Relaxed structures from a DFT study of F on O's site next to a vacancy of O in ZrO2 (P21/c)

They can include metastable forms and reference structures, such as a clean host or a free molecule. Learned potentials proposed many of the starting structures, and made any amorphous part.

A periodic cell (FO94Zr48, charge +1), relaxed in r2SCAN:
143
Lattice="-4.2817 -10.4501 -5.2588 4.2817 -10.4501 5.2588 -11.1779 5.2251 5.2588" pbc="T T T"
Zr -3.383 -10.224 -3.736
O -4.955 -9.103 -2.754
O -4.476 -11.807 -2.512
O -4.484 -6.557 -2.513
O -2.637 -14.819 -1.8
O -7.784 -9.588 -1.825
O -2.634 -9.568 -1.823
O -2.625 -4.305 -1.822
Zr -6.05 -10.664 -1.53
Zr -6.092 -5.48 -1.53
Zr -3.813 -13.288 -1.084
Zr -8.983 -8.071 -1.103
Zr -3.818 -8.05 -1.103
O -2.073 -17.436 -0.832
O -7.229 -12.191 -0.835
O -2.094 -12.184 -0.824
O -12.414 -6.951 -0.805
O -7.248 -6.982 -0.82
O -2.093 -6.949 -0.806
O -0.219 -19.606 -0.123
O -5.404 -14.419 -0.112
O -0.238 -14.411 -0.112
O -10.56 -9.179 -0.113
O -5.388 -9.184 -0.12
O -0.235 -9.175 -0.119
O -10.55 -3.957 -0.11
O -5.421 -3.98 -0.119
O -0.268 -3.938 -0.109
O -4.91 -11.719 0.117
O -10.077 -6.499 0.127
O -4.92 -6.498 0.119
O -3.096 -13.93 0.831
O -8.22 -8.721 0.805
O -3.055 -8.714 0.808
O -13.367 -3.484 0.819
O -8.225 -3.487 0.827
O -3.07 -3.466 0.799
Zr -1.332 -18.06 1.099
Zr -6.485 -12.838 1.101
Zr -1.357 -12.847 1.109
Zr -11.652 -7.615 1.114
Zr -6.491 -7.624 1.108
Zr -1.33 -7.627 1.105
Zr -11.636 -2.39 1.114
Zr -6.508 -2.39 1.105
Zr -1.316 -2.443 1.173
Zr -4.272 -15.459 1.529
Zr 0.91 -15.448 1.525
Zr -9.404 -10.227 1.525
Zr -4.238 -10.228 1.528
Zr 0.915 -10.226 1.52
Zr -9.411 -5.009 1.535
Zr -4.243 -5.015 1.535
Zr 0.912 -5.018 1.532
Zr -4.242 0.214 1.518
O -2.524 -16.541 1.804
O -7.678 -11.329 1.815
O -2.489 -11.311 1.816
O -12.843 -6.095 1.812
O -7.684 -6.11 1.82
O -2.517 -6.102 1.816
O -7.681 -0.874 1.816
O -2.503 -0.878 1.766
O -5.84 -14.329 2.518
O -0.68 -14.291 2.526
O -10.985 -9.107 2.517
O -5.835 -9.108 2.508
O -0.652 -9.143 2.519
O -10.983 -3.878 2.518
O -5.824 -3.881 2.507
O -0.676 -3.887 2.529
O -5.829 1.336 2.518
O -10.499 -11.802 2.735
O -5.344 -11.793 2.746
O -5.347 -6.569 2.744
O -0.196 -6.587 2.749
O -5.344 -1.345 2.72
O -5.356 -17.025 2.754
O -10.521 -6.565 2.771
O -10.508 -1.339 2.751
O -8.661 -14.796 3.439
O -8.651 -9.563 3.438
O -3.507 -9.566 3.43
O -3.496 -4.354 3.44
O -3.517 -14.813 3.453
O 1.648 -9.638 3.488
O -8.655 -4.346 3.45
O -8.66 0.877 3.453
Zr -6.929 -15.894 3.741
Zr -12.073 -10.669 3.734
Zr -6.917 -10.662 3.727
Zr -1.769 -10.682 3.739
Zr -1.774 -5.463 3.745
Zr -12.093 -5.441 3.744
Zr -6.925 -5.442 3.731
Zr -12.088 -0.213 3.737
Zr -6.923 -0.215 3.727
Zr 0.333 -13.354 4.147
Zr -4.683 -2.829 4.143
Zr -9.813 -13.257 4.162
Zr -4.696 -13.284 4.158
Zr -9.842 -8.063 4.165
Zr -4.685 -8.062 4.153
Zr 0.47 -8.068 4.167
Zr -9.843 -2.828 4.152
Zr -9.844 2.392 4.156
O -2.959 -12.199 4.447
F 2.146 -12.188 4.4
O -2.958 -6.968 4.449
O -8.11 -1.737 4.443
O -8.104 -12.175 4.454
O -8.128 -6.94 4.465
O -6.265 -9.178 5.142
O -6.26 -3.951 5.141
O -1.103 -9.186 5.157
O -0.606 -11.733 5.317
O -11.045 3.965 5.346
O -10.93 -11.709 5.373
O -5.782 -11.716 5.379
O -10.949 -6.497 5.447
O -5.786 -6.49 5.372
O -0.626 -6.506 5.378
O -10.938 -1.26 5.377
O -5.776 -1.262 5.358
O -9.076 -8.728 6.061
O -3.937 -8.716 6.076
O 1.222 -8.704 6.083
O -9.085 -3.48 6.091
O -3.934 -3.48 6.064
O -9.118 1.755 6.084
Zr -7.351 -2.379 6.343
Zr -7.356 -7.618 6.358
Zr -2.205 -7.631 6.366
Zr -5.129 -10.227 6.786
Zr -5.095 -5.007 6.767
O -8.555 -11.324 7.084
O -8.573 -6.144 7.132
O -3.387 -6.098 7.07
O -8.536 -0.861 7.061
O -6.702 -9.099 7.777
O -6.711 -3.893 7.772
O -6.211 -6.561 7.999
Zr -7.719 -5.348 8.943

A periodic cell (FO94Zr48, net moment 1 μB), relaxed in r2SCAN:
143
Lattice="-4.2817 -10.4501 -5.2588 4.2817 -10.4501 5.2588 -11.1779 5.2251 5.2588" pbc="T T T"
Zr -3.384 -10.22 -3.751
O -4.96 -9.116 -2.749
O -4.472 -11.808 -2.516
O -4.479 -6.577 -2.512
O -2.64 -14.816 -1.803
O -7.782 -9.588 -1.82
O -2.634 -9.57 -1.819
O -2.627 -4.295 -1.82
Zr -6.048 -10.668 -1.531
Zr -6.083 -5.485 -1.535
Zr -3.809 -13.287 -1.087
Zr -8.982 -8.069 -1.104
Zr -3.818 -8.06 -1.101
O -2.072 -17.424 -0.827
O -7.224 -12.193 -0.835
O -2.087 -12.186 -0.816
O -7.246 -6.987 -0.817
O -12.423 -6.945 -0.816
O -2.097 -6.943 -0.81
O -0.198 -19.612 -0.11
O -5.392 -14.414 -0.113
O -0.254 -14.401 -0.115
O -10.558 -9.178 -0.114
O -5.393 -9.184 -0.118
O -0.238 -9.17 -0.117
O -10.547 -3.959 -0.114
O -5.416 -3.981 -0.121
O -0.293 -3.94 -0.113
O -4.905 -11.715 0.112
O -10.075 -6.499 0.113
O -4.921 -6.499 0.128
O -3.068 -13.935 0.824
O -8.223 -8.712 0.814
O -3.063 -8.71 0.814
O -13.353 -3.48 0.822
O -8.222 -3.489 0.815
O -3.068 -3.479 0.788
Zr -1.325 -18.081 1.088
Zr -6.488 -12.838 1.103
Zr -1.336 -12.837 1.095
Zr -11.669 -7.615 1.094
Zr -6.494 -7.62 1.113
Zr -1.329 -7.621 1.105
Zr -11.634 -2.386 1.108
Zr -6.503 -2.393 1.116
Zr -1.31 -2.436 1.165
Zr -4.259 -15.461 1.526
Zr 0.898 -15.45 1.52
Zr -9.407 -10.226 1.531
Zr -4.251 -10.229 1.525
Zr 0.922 -10.225 1.539
Zr -9.412 -5.01 1.522
Zr -4.246 -5.011 1.542
Zr 0.913 -5.011 1.525
Zr -4.246 0.207 1.523
O -2.528 -16.564 1.807
O -7.666 -11.305 1.809
O -2.517 -11.319 1.81
O -12.84 -6.091 1.811
O -7.675 -6.097 1.809
O -2.522 -6.103 1.822
O -7.674 -0.879 1.813
O -2.509 -0.891 1.784
O -0.706 -14.352 2.519
O -5.832 -14.329 2.512
O -10.989 -9.1 2.513
O -5.823 -9.1 2.513
O -0.684 -9.118 2.51
O -10.981 -3.878 2.515
O -5.82 -3.879 2.507
O -0.68 -3.885 2.526
O -5.824 1.339 2.513
O -5.35 -17.026 2.745
O -10.495 -11.785 2.744
O -5.344 -11.791 2.746
O -10.514 -6.563 2.741
O -0.193 -6.58 2.745
O -10.51 -1.34 2.75
O -5.347 -1.341 2.743
O -0.193 -11.826 2.75
O -5.353 -6.564 2.77
O -8.652 -14.796 3.447
O -3.512 -14.819 3.449
O -8.655 -9.568 3.448
O -3.501 -9.578 3.447
O 1.652 -9.597 3.433
O -8.652 -4.343 3.434
O -3.492 -4.35 3.448
O -8.659 0.873 3.447
Zr -6.933 -15.901 3.736
Zr -12.073 -10.667 3.733
Zr -6.921 -10.665 3.733
Zr -1.774 -10.67 3.73
Zr -1.767 -5.465 3.744
Zr -12.079 -5.436 3.731
Zr -6.939 -5.449 3.744
Zr -12.087 -0.216 3.734
Zr -6.938 -0.209 3.733
Zr 0.342 -13.348 4.145
Zr 0.491 -8.09 4.146
Zr -9.898 2.416 4.134
Zr -9.824 -13.273 4.156
Zr -4.692 -13.285 4.154
Zr -4.691 -8.065 4.168
Zr -9.841 -8.047 4.156
Zr -9.838 -2.831 4.153
Zr -4.682 -2.824 4.152
O -2.948 -12.203 4.436
O -2.963 -6.964 4.449
O -8.124 -6.946 4.439
O -8.11 -1.738 4.438
O -8.103 -12.175 4.451
F 2.097 -12.152 4.452
O -6.255 -9.195 5.141
O -1.103 -9.198 5.145
O -6.258 -3.96 5.131
O -11.001 3.955 5.346
O -10.931 -11.704 5.373
O -5.773 -11.727 5.377
O -0.627 -11.742 5.372
O -10.941 -6.484 5.376
O -5.789 -6.516 5.437
O -0.63 -6.501 5.376
O -10.938 -1.256 5.372
O -5.781 -1.26 5.37
O -9.118 -8.706 6.077
O -3.918 -8.725 6.067
O 1.226 -8.723 6.07
O -9.077 -3.489 6.065
O -3.945 -3.435 6.083
O -9.136 1.765 6.093
Zr -7.363 -7.632 6.396
Zr -2.197 -7.624 6.363
Zr -7.347 -2.385 6.352
Zr -5.113 -10.226 6.786
Zr -5.11 -5.009 6.767
O -8.55 -11.309 7.08
O -8.521 -6.093 7.073
O -3.396 -6.107 7.072
O -8.538 -0.863 7.062
O -6.664 -9.095 7.769
O -6.695 -3.858 7.763
Zr -7.658 -5.436 8.89

A periodic cell (FO94Zr48, charge -1), relaxed in r2SCAN:
143
Lattice="-4.2817 -10.4501 -5.2588 4.2817 -10.4501 5.2588 -11.1779 5.2251 5.2588" pbc="T T T"
Zr -3.393 -10.221 -3.763
O -4.967 -9.12 -2.747
O -4.478 -11.807 -2.511
O -4.477 -6.582 -2.512
O -2.644 -14.814 -1.801
O -7.784 -9.589 -1.816
O -2.637 -9.571 -1.82
O -2.63 -4.304 -1.815
Zr -6.049 -10.668 -1.528
Zr -6.08 -5.487 -1.538
Zr -3.813 -13.286 -1.087
Zr -8.985 -8.068 -1.103
Zr -3.815 -8.062 -1.102
O -2.069 -17.423 -0.83
O -7.221 -12.198 -0.839
O -2.09 -12.187 -0.815
O -7.245 -6.989 -0.819
O -12.426 -6.934 -0.817
O -2.096 -6.947 -0.811
O -0.199 -19.612 -0.109
O -5.394 -14.414 -0.112
O -0.256 -14.4 -0.115
O -10.559 -9.176 -0.114
O -5.393 -9.183 -0.116
O -0.24 -9.168 -0.118
O -10.544 -3.961 -0.114
O -5.421 -3.983 -0.12
O -0.314 -3.938 -0.109
O -4.904 -11.713 0.113
O -10.07 -6.501 0.113
O -4.921 -6.498 0.13
O -3.069 -13.933 0.826
O -8.224 -8.707 0.815
O -3.064 -8.709 0.817
O -13.349 -3.486 0.816
O -8.219 -3.493 0.813
O -3.077 -3.476 0.796
Zr -1.32 -18.089 1.082
Zr -6.495 -12.839 1.105
Zr -1.333 -12.837 1.094
Zr -11.683 -7.613 1.084
Zr -6.495 -7.619 1.113
Zr -1.326 -7.619 1.104
Zr -11.635 -2.391 1.106
Zr -6.499 -2.397 1.118
Zr -1.31 -2.435 1.162
Zr -4.257 -15.462 1.526
Zr 0.9 -15.451 1.52
Zr -9.411 -10.222 1.534
Zr -4.252 -10.229 1.527
Zr 0.926 -10.221 1.545
Zr -9.414 -5.012 1.521
Zr -4.25 -5.009 1.545
Zr 0.915 -5.001 1.518
Zr -4.246 0.206 1.524
O -2.523 -16.563 1.804
O -7.661 -11.29 1.807
O -2.517 -11.319 1.808
O -12.844 -6.09 1.813
O -7.674 -6.098 1.808
O -2.523 -6.1 1.821
O -7.668 -0.886 1.812
O -2.511 -0.888 1.788
O -0.705 -14.355 2.518
O -5.826 -14.325 2.51
O -10.992 -9.094 2.512
O -5.823 -9.098 2.513
O -0.699 -9.114 2.512
O -10.987 -3.888 2.514
O -5.823 -3.88 2.511
O -0.683 -3.885 2.53
O -5.822 1.34 2.512
O -5.34 -17.028 2.741
O -10.491 -11.773 2.748
O -5.345 -11.789 2.748
O -0.19 -11.83 2.748
O -10.516 -6.562 2.74
O -0.193 -6.581 2.742
O -10.509 -1.356 2.747
O -5.344 -1.341 2.745
O -5.355 -6.565 2.773
O -8.637 -14.787 3.444
O -3.51 -14.822 3.449
O -3.503 -9.584 3.447
O 1.647 -9.598 3.431
O -8.653 -4.345 3.431
O -8.655 0.877 3.437
O -8.656 -9.565 3.451
O -3.496 -4.355 3.456
Zr -6.934 -15.903 3.732
Zr -12.072 -10.663 3.732
Zr -6.923 -10.666 3.736
Zr -1.771 -10.671 3.729
Zr -1.764 -5.466 3.743
Zr -12.08 -5.436 3.729
Zr -12.079 -0.214 3.732
Zr -6.947 -0.205 3.73
Zr -6.944 -5.458 3.753
Zr 0.346 -13.351 4.148
Zr -9.829 -13.282 4.15
Zr 0.497 -8.097 4.14
Zr -9.931 2.443 4.104
Zr -4.692 -13.286 4.155
Zr -4.694 -8.066 4.171
Zr -9.838 -8.04 4.16
Zr -9.835 -2.834 4.152
Zr -4.684 -2.823 4.159
O -8.105 -12.173 4.45
O -2.948 -12.206 4.433
O -2.958 -6.969 4.442
O -8.133 -6.94 4.441
O -8.11 -1.738 4.435
F 2.079 -12.151 4.463
O -6.246 -9.205 5.14
O -1.102 -9.199 5.144
O -6.262 -3.968 5.131
O -10.93 -11.703 5.372
O -5.774 -11.737 5.376
O -0.632 -11.742 5.374
O -10.945 -6.484 5.374
O -5.786 -6.531 5.44
O -0.629 -6.498 5.374
O -10.936 -1.253 5.369
O -5.781 -1.257 5.37
O -11 3.951 5.363
O -9.123 -8.704 6.086
O -3.904 -8.729 6.059
O 1.224 -8.721 6.072
O -9.077 -3.48 6.061
O -3.957 -3.406 6.095
O -9.148 1.772 6.092
Zr -7.356 -7.64 6.438
Zr -2.193 -7.623 6.359
Zr -7.343 -2.384 6.355
Zr -5.108 -10.229 6.78
Zr -5.121 -5.02 6.769
O -8.516 -6.064 7.046
O -8.553 -11.316 7.081
O -3.384 -6.099 7.06
O -8.534 -0.854 7.059
O -6.656 -9.153 7.76
O -6.706 -3.833 7.767
Zr -7.632 -5.477 8.854
